Relaxed surfaces of Ba4IN2 (R-3m)

Miller indices refer to the conventional cell with roughly a = 4.1 Å, c = 47.9 Å. A slab's termination, or an adsorbate's site, needn't be the most stable one. Unless it was free, the lattice is the bulk crystal's, which may come from another functional.

A (01-12) slab (24 Ba, 6 I and 12 N atoms), relaxed in r2SCAN+rVV10:
42
Lattice="4.0889 0 0 0 16.1015 0 0 0 38.6609" pbc="T T F"
Ba 0 6.557 8.906
N 2.044 5.212 9.839
I 2.044 0.287 10.23
Ba 0 3.288 10.213
Ba 0 13.43 11.166
Ba 2.044 5.713 12.327
N 2.044 12.09 12.272
Ba 0 10.274 12.684
N 0 3.875 12.812
Ba 2.044 2.225 13.569
I 0 15.475 13.994
Ba 2.044 12.671 14.762
Ba 0 4.754 15.509
N 0 10.849 15.486
N 2.044 3.137 16.234
Ba 2.044 9.22 16.172
Ba 0 1.435 17.074
I 2.044 14.707 17.639
Ba 0 11.756 18.093
Ba 2.044 4.009 18.935
N 2.044 10.133 19.017
N 0 2.334 19.644
Ba 0 8.458 19.726
Ba 2.044 0.711 20.568
I 0 13.862 21.022
Ba 2.044 11.032 21.587
N 0 9.33 22.426
Ba 0 3.247 22.489
N 2.044 1.618 23.174
Ba 2.044 7.713 23.152
Ba 0 15.898 23.899
I 2.044 13.094 24.667
Ba 0 10.243 25.092
N 2.044 8.592 25.849
Ba 2.044 2.193 25.977
Ba 0 6.755 26.334
N 0 0.377 26.389
Ba 2.044 15.139 27.495
Ba 2.044 9.18 28.448
I 0 12.18 28.431
N 0 7.255 28.822
Ba 2.044 5.91 29.755

A (0 1 -1 11) slab (16 Ba, 4 I and 8 N atoms), relaxed in r2SCAN+rVV10:
28
Lattice="4.0889 0 0 2.0445 20.5493 0 0 0 25.6942" pbc="T T F"
Ba 2.044 15.773 7.937
Ba 2.044 12.236 8.078
I 4.089 18.907 8.306
N 4.089 14.07 8.379
Ba 4.089 1.18 9.495
Ba 4.089 4.707 9.498
N 2.044 3.038 9.895
N 2.044 11.661 10.686
Ba 4.089 9.863 10.75
Ba 4.089 13.597 10.915
I 2.044 16.52 11.287
Ba 4.089 19.412 12.089
N 4.089 0.619 12.163
Ba 2.044 2.615 12.393
Ba 2.044 7.571 13.301
N 4.089 9.568 13.532
Ba 2.044 11.323 13.606
I 4.089 14.216 14.407
Ba 2.044 17.138 14.779
Ba 4.089 0.323 14.944
N 4.089 19.075 15.008
N 2.044 7.149 15.799
Ba 4.089 5.48 16.197
Ba 4.089 9.006 16.199
N 2.044 16.666 17.316
I 2.044 11.829 17.388
Ba 4.089 18.499 17.616
Ba 4.089 14.963 17.757

A (01-12) slab (16 Ba, 4 I and 8 N atoms), relaxed in r2SCAN+rVV10:
28
Lattice="4.0889 0 0 0 16.6126 0 0 0 29.2011" pbc="T T F"
Ba 0 16.07 6.696
N 2.044 14.955 7.895
Ba 0 13.222 8.709
I 0 2.158 8.84
Ba 2.044 16.09 10.225
Ba 0 7.986 10.324
N 0 14.282 11.115
N 2.044 6.667 11.391
Ba 0 4.785 11.807
Ba 2.044 12.788 12.092
I 2.044 1.918 12.763
Ba 0 15.523 13.72
Ba 2.044 7.418 13.806
N 0 5.682 14.598
N 2.044 13.95 14.603
Ba 0 12.214 15.395
Ba 2.044 4.108 15.481
I 0 1.101 16.438
Ba 0 6.844 17.109
Ba 2.044 14.847 17.394
N 0 12.965 17.81
N 2.044 5.35 18.086
Ba 2.044 11.646 18.877
Ba 0 3.542 18.976
I 2.044 0.861 20.361
Ba 2.044 6.41 20.492
N 0 4.677 21.306
Ba 2.044 3.562 22.505

A (01-18) slab (16 Ba, 4 I and 8 N atoms), relaxed in r2SCAN+rVV10:
28
Lattice="4.0889 0 0 0 18.5164 0 0 0 25.6908" pbc="T T F"
I 2.044 9.622 7.833
Ba 0 6.469 7.921
Ba 0 16.097 8.247
Ba 0 2.971 8.552
N 2.044 4.86 8.584
Ba 0 12.582 8.61
N 2.044 14.487 8.796
I 0 7.691 11.136
N 0 2.833 11.243
Ba 2.044 4.763 11.162
N 0 12.389 11.298
Ba 2.044 14.335 11.312
Ba 2.044 1.072 11.53
Ba 2.044 10.635 11.527
Ba 0 2.921 14.164
Ba 0 12.484 14.161
N 2.044 1.167 14.393
N 2.044 10.723 14.448
Ba 0 17.737 14.379
Ba 0 8.793 14.529
I 2.044 5.865 14.555
N 0 17.586 16.895
Ba 2.044 0.975 17.081
N 0 8.696 17.107
Ba 2.044 10.585 17.139
Ba 2.044 15.976 17.444
Ba 2.044 7.087 17.77
I 0 3.935 17.858

A (01-15) slab (16 Ba, 4 I and 8 N atoms), relaxed in r2SCAN+rVV10:
28
Lattice="4.0889 0 0 2.0445 16.9858 0 0 0 28.4709" pbc="T T F"
Ba 4.089 5.288 8.282
I 4.089 15.924 8.825
N 2.044 3.842 9.082
Ba 4.089 1.916 9.237
Ba 2.044 12.878 9.371
N 4.089 11.416 10.301
Ba 2.044 9.545 10.508
Ba 2.044 4.12 11.606
N 4.089 2.207 11.89
Ba 2.044 0.512 12.421
I 2.044 14.56 12.391
Ba 4.089 11.701 12.845
N 2.044 9.792 13.262
Ba 4.089 8.114 13.744
Ba 4.089 2.72 14.727
N 2.044 1.042 15.209
Ba 2.044 16.119 15.626
Ba 2.044 10.322 16.05
I 4.089 13.26 16.08
N 4.089 8.627 16.581
Ba 2.044 6.714 16.865
Ba 2.044 1.289 17.963
N 2.044 16.403 18.169
Ba 4.089 14.942 19.1
Ba 4.089 8.917 19.234
N 2.044 6.992 19.389
I 2.044 11.896 19.646
Ba 4.089 5.546 20.189

A (11-29) slab (24 Ba, 6 I and 12 N atoms), relaxed in r2SCAN+rVV10 with the first 16 atoms held:
42
Lattice="7.0822 0 0 -1.1804 17.0677 0 0 0 27.1939" pbc="T T F"
Ba 1.18 10.113 11.662
Ba 0 15.941 11.716
N 5.902 0.244 12.243
Ba 2.361 6.645 12.518
I 5.902 12.66 12.643
Ba 3.541 1.606 12.768
N 0 8.008 13.042
Ba 4.721 9.378 13.57
Ba 3.541 15.206 13.624
N 1.18 16.577 14.151
Ba 5.902 5.91 14.426
I 2.361 11.925 14.551
Ba 0 0.871 14.676
N 3.541 7.273 14.95
Ba 1.18 8.643 15.478
Ba 0 14.472 15.532
Ba 0.887 1.011 7.978
I -0.961 14.678 8.24
Ba 2.076 8.357 8.768
N 5.939 1.669 9.091
Ba 3.912 3.101 9.06
Ba 5.444 11.216 9.321
N -0.074 9.386 9.6
Ba 3.512 16.656 9.845
N 2.391 1.178 10.273
I 2.426 13.281 10.427
Ba 5.739 7.419 10.578
N 3.364 8.559 11.109
Ba 0.06 2.424 11.153
Ba 2.301 5.093 16.041
N 4.899 16.025 16.085
Ba 3.704 0.097 16.616
I 5.836 11.304 16.767
N -0.031 6.338 16.921
Ba 4.751 7.928 17.349
N 1.254 15.199 17.594
Ba 2.819 13.368 17.872
Ba 5.531 4.416 18.134
N 3.504 5.848 18.102
Ba -0.895 16.227 18.426
I 2.141 9.907 18.954
Ba 1.473 6.506 19.216

A (0 1 -1 29) slab (28 Ba, 7 I and 14 N atoms), relaxed in r2SCAN+rVV10 with the first 23 atoms held:
49
Lattice="4.0889 0 0 2.0445 37.7549 0 0 0 29.0467" pbc="T T F"
Ba 4.089 35.387 12.183
Ba 2.044 8.139 12.382
Ba 4.089 14.726 12.547
N 4.089 30.49 12.851
I 4.089 20.158 13.029
N 4.089 9.826 13.207
Ba 4.089 25.59 13.512
Ba 2.044 32.176 13.677
Ba 4.089 4.929 13.876
Ba 2.044 11.515 14.041
N 2.044 27.28 14.345
I 2.044 16.947 14.523
N 2.044 6.615 14.701
Ba 2.044 22.379 15.006
Ba 4.089 28.966 15.171
Ba 2.044 1.718 15.369
Ba 4.089 8.305 15.535
N 4.089 24.069 15.839
I 4.089 13.737 16.017
N 4.089 3.404 16.195
Ba 4.089 19.169 16.5
Ba 2.044 25.755 16.665
Ba 2.044 36.263 16.863
Ba 4.089 18.03 8.058
I 2.044 30.371 8.57
N 2.044 19.442 9.141
Ba 2.044 14.64 9.36
Ba 4.089 21.233 9.627
N 4.089 16.181 10.183
I 4.089 26.579 10.185
Ba 4.089 32.248 10.495
Ba 4.089 11.377 10.899
Ba 2.044 17.927 11.198
I 2.044 23.324 11.557
N 2.044 12.986 11.724
Ba 2.044 28.85 11.778
N 2.044 33.813 11.787
Ba 2.044 5.006 17.055
N 2.044 0.246 17.419
N 2.044 20.854 17.379
I 2.044 10.203 17.79
Ba 2.044 16.025 17.854
Ba 4.089 22.533 18.136
Ba 4.089 1.654 18.53
N 4.089 17.699 18.898
Ba 4.089 12.762 19.415
Ba 2.044 19.303 19.693
N 2.044 14.464 19.879
Ba 4.089 15.939 20.994

A (0 1 -1 35) slab (36 Ba, 9 I and 18 N atoms), relaxed in r2SCAN+rVV10 with the first 32 atoms held:
63
Lattice="4.0889 0 0 2.0445 44.2769 0 0 0 30.1792" pbc="T T F"
Ba 4.089 11.802 12.331
N 2.044 30.813 12.425
N 4.089 6.868 12.659
Ba 2.044 25.88 12.753
Ba 4.089 1.937 12.995
I 4.089 17.189 13.179
Ba 4.089 32.44 13.362
Ba 2.044 8.497 13.605
N 4.089 27.509 13.698
N 2.044 3.564 13.933
Ba 4.089 22.576 14.027
Ba 4.089 42.91 14.269
I 2.044 13.885 14.453
Ba 2.044 29.136 14.636
Ba 4.089 5.193 14.879
N 2.044 24.205 14.972
N 4.089 0.26 15.207
Ba 2.044 19.272 15.301
Ba 2.044 39.606 15.543
I 4.089 10.581 15.726
Ba 4.089 25.832 15.91
Ba 2.044 1.889 16.152
N 4.089 20.901 16.246
N 4.089 41.233 16.481
Ba 4.089 15.968 16.574
Ba 4.089 36.302 16.817
I 2.044 7.276 17
Ba 2.044 22.528 17.184
Ba 2.044 42.862 17.426
N 2.044 17.597 17.52
Ba 2.044 12.664 17.848
N 2.044 37.929 17.755
Ba 4.089 15.436 8.08
I 4.089 30.998 8.134
Ba 2.044 11.956 9.147
N 2.044 16.752 9.247
I 2.044 27.136 9.517
Ba 4.089 18.528 9.862
N 4.089 13.425 10.078
Ba 2.044 32.622 10.224
Ba 4.089 8.585 10.452
I 4.089 23.729 10.89
Ba 2.044 15.106 11.205
Ba 4.089 29.18 11.241
N 2.044 10.133 11.366
N 4.089 34.242 11.582
Ba 2.044 5.264 11.738
Ba 2.044 35.775 11.919
I 2.044 20.414 11.952
Ba 4.089 19.231 18.419
I 4.089 3.622 18.528
Ba 2.044 33.128 18.492
Ba 4.089 39.549 18.679
N 4.089 14.312 18.819
N 4.089 34.824 18.918
Ba 4.089 9.436 18.984
Ba 2.044 15.912 19.713
Ba 2.044 36.287 19.988
N 2.044 11.041 20.147
Ba 2.044 6.073 20.318
N 4.089 7.739 20.898
Ba 4.089 12.582 21.043
Ba 2.044 9.137 22.109

A (0 1 -1 32) slab (32 Ba, 8 I and 16 N atoms), relaxed in r2SCAN+rVV10 with the first 25 atoms held:
56
Lattice="4.0889 0 0 0 40.9927 0 0 0 29.2684" pbc="T T F"
N 2.044 0.543 12.226
Ba 2.044 15.954 12.318
Ba 0 22.53 12.723
Ba 2.044 36.615 12.708
Ba 0 2.198 13.113
N 0 17.609 13.205
I 0 27.941 13.404
N 0 38.273 13.602
Ba 0 12.691 13.694
Ba 2.044 19.267 14.099
Ba 0 33.352 14.084
Ba 2.044 39.928 14.489
N 2.044 14.346 14.581
I 2.044 24.678 14.779
N 2.044 35.01 14.978
Ba 2.044 9.428 15.07
Ba 0 16.005 15.475
Ba 2.044 30.089 15.459
Ba 0 36.665 15.865
N 0 11.083 15.957
I 0 21.415 16.155
Ba 0 6.166 16.446
N 0 31.747 16.354
Ba 0 26.826 16.835
Ba 2.044 12.742 16.851
I 0 0.599 7.935
Ba 0 26.029 8.358
I 2.044 37.765 9.438
Ba 2.044 22.58 9.536
N 2.044 27.383 9.488
Ba 2.044 2.294 9.971
Ba 0 29.176 10.043
N 0 24.077 10.421
I 0 34.397 10.917
Ba 0 19.247 10.953
Ba 0 39.873 11.091
N 0 3.948 11.283
Ba 2.044 25.796 11.491
Ba 2.044 5.487 11.594
N 2.044 20.821 11.838
I 2.044 31.124 12.087
Ba 2.044 33.43 17.16
N 2.044 7.932 17.434
I 2.044 17.806 17.803
N 2.044 28.475 17.778
Ba 2.044 23.637 18.075
Ba 2.044 3.072 18.229
Ba 0 9.518 18.243
N 0 4.784 18.575
Ba 0 30.152 18.587
N 0 25.268 19.181
Ba 0 20.315 19.513
Ba 2.044 6.3 19.617
N 2.044 21.998 20.039
Ba 2.044 26.852 20.028
Ba 0 23.437 21.205

A (11-29) slab (24 Ba, 6 I and 12 N atoms), relaxed in r2SCAN+rVV10 with the first 18 atoms held:
42
Lattice="7.0822 0 0 -1.1804 17.0677 0 0 0 29.4056" pbc="T T F"
N 0 5.069 12.24
Ba 4.721 6.439 12.768
Ba 3.541 12.267 12.822
N 1.18 13.638 13.349
Ba 5.902 2.972 13.624
I 2.361 8.986 13.749
Ba 5.902 15 13.874
N 3.541 4.334 14.148
Ba 1.18 5.705 14.676
Ba 0 11.533 14.73
N 4.721 12.903 15.257
Ba 2.361 2.237 15.532
I 5.902 8.251 15.657
Ba 2.361 14.266 15.782
N 0 3.6 16.056
Ba 4.721 4.97 16.584
Ba 3.541 10.798 16.637
N 1.18 12.168 17.165
Ba 1.905 5.457 7.879
Ba 4.941 7.798 8.79
N -0.111 6.318 8.952
I 2.344 10.678 9.467
Ba 5.774 4.376 9.879
N 3.475 5.924 10.132
Ba 1.235 7.383 10.838
Ba -0.099 13.199 10.94
Ba 3.016 15.719 11.509
Ba 2.25 3.845 11.634
I 5.868 9.84 11.603
N 4.837 14.186 11.816
N 3.425 3.051 17.59
I 2.394 7.397 17.802
Ba 6.013 13.392 17.771
Ba 5.247 1.518 17.897
Ba 1.279 4.038 18.465
Ba -0.055 9.854 18.567
N 4.788 11.314 19.273
Ba 2.489 12.862 19.526
I 5.919 6.559 19.938
N 1.292 10.919 20.454
Ba 3.322 9.439 20.616
Ba -0.725 11.78 21.527

A (11-29) slab (36 Ba, 9 I and 18 N atoms), relaxed in r2SCAN+rVV10 with the first 19 atoms held:
63
Lattice="7.0822 0 0 -1.1804 17.0677 0 0 0 35.1293" pbc="T T F"
N 4.721 12.903 15.257
Ba 2.361 2.237 15.532
I 5.902 8.251 15.657
Ba 2.361 14.266 15.782
N 0 3.6 16.056
Ba 4.721 4.97 16.584
Ba 3.541 10.798 16.637
N 1.18 12.168 17.165
Ba 5.902 1.502 17.439
I 2.361 7.517 17.565
Ba 5.902 13.531 17.69
N 3.541 2.865 17.964
Ba 1.18 4.235 18.492
Ba 0 10.063 18.545
N 4.721 11.434 19.073
Ba 2.361 0.768 19.347
I 5.902 6.782 19.473
Ba 2.361 12.796 19.598
N 0 2.13 19.872
Ba 2.238 5.311 7.99
Ba 5.352 7.734 8.643
N 0.258 6.324 9.082
I 2.361 11.081 9.33
Ba 6.024 4.385 9.971
N 3.788 6.077 10.085
Ba 1.731 7.779 10.556
Ba -0.365 13.347 10.847
I 5.903 9.857 11.472
Ba 2.317 4 11.745
Ba 2.689 15.649 11.782
N 4.691 14.238 11.985
N -0.079 4.825 12.499
Ba 4.974 6.52 12.673
Ba 3.365 12.219 12.719
N 1.091 13.7 13.106
Ba 5.848 2.905 13.714
I 2.359 8.951 13.749
Ba 5.927 15.077 13.972
N 3.518 4.363 14.126
Ba -0.116 11.608 14.577
Ba 1.188 5.702 14.703
Ba 3.534 9.331 20.426
Ba 4.838 3.426 20.552
N 1.204 10.671 21.004
Ba 4.696 17.024 21.157
I 2.363 6.082 21.38
Ba 5.956 12.129 21.415
N 3.63 1.333 22.023
Ba 1.357 2.814 22.41
Ba -0.252 8.513 22.456
N 4.801 10.208 22.63
N 0.03 0.796 23.145
Ba 0.852 16.452 23.348
Ba 2.405 11.033 23.384
I 5.9 5.176 23.657
Ba 5.087 1.686 24.282
Ba 2.99 7.254 24.574
N 0.934 8.956 25.044
Ba 5.78 10.649 25.158
I 2.36 3.952 25.799
N 4.464 8.71 26.047
Ba 6.452 7.299 26.486
Ba 2.484 9.722 27.139
